Crystal record: NaTlSeTe (I212121)

NaTlSeTe was derived from NaInSeTe (I212121; itself a constructed crystal) by replacing In by Tl.

How was it computed?
Structure relaxed by PBEsol in our DFT code. Also run on that structure: the hybrid HSE06 (VASP). Relaxed separately: the machine-learned potential SevenNet-0.

Computing times, on virtual CPUs of a shared Intel Xeon server
Method | k-points | One run
PBEsol (our DFT code) | 5×5×5 | 3 min on 1 CPU
SCAN+rVV10 (VASP) | 5×5×5 | not given
r2SCAN (our DFT code) | 5×5×5 | 3.7 min on 1 CPU
HSE06 (VASP) | 3×3×3 | not given
MN12-SX (VASP) | 3×3×3 | not given
SevenNet-0 | n/a | under 1 s on 1 CPU
One run is the wall time to compute the 8-atom cell from scratch, at fixed geometry with those k-points, plus any analysis of its bands, orbitals and charges, which differs between methods.

Spin-orbit coupling is left out of the properties listed below, though the crystal holds Te and Tl.

Where are the atoms?
data_NaTlSeTe
_symmetry_space_group_name_H-M 'I212121'
_symmetry_Int_Tables_number 24
_cell_length_a 6.785
_cell_length_b 7.093
_cell_length_c 11.594
_cell_angle_alpha 90
_cell_angle_beta 90
_cell_angle_gamma 90
loop_
_atom_site_label
_atom_site_fract_x
_atom_site_fract_y
_atom_site_fract_z
Na1 0 0.25 0.5936
Se1 0.25 0.0399 0
Tl1 0 0.25 0.1237
Te1 0.7566 0 0.25

Na has 2 Se at 2.88 and 2 Te at 3.08 Å; Tl has 2 Se at 2.67 and 2 Te at 2.83 Å.

What is known of its stability?
At 0 K, PBEsol finds a vibration that is very soft or unstable, though r2SCAN in our DFT code finds no imaginary vibration at the zone centre.

What does the calculation predict?
Property | Method and value
Band gap (eV) | PBEsol gives 0.68, HSE06 gives 1.43
Formation energy (eV/atom) | PBEsol gives −0.423, SevenNet-0 gives −0.493
Volume per atom (Å³) | PBEsol gives 34.87, SevenNet-0 gives 37.86
Bulk modulus (GPa) | PBEsol gives 20, SevenNet-0 gives 19
Harmonic-mean electron mass (m_e) | PBEsol gives 0.154
Harmonic-mean hole mass (m_e) | PBEsol gives 0.33

In PBEsol the gap is direct; the valence edge is mainly Se p and Te p.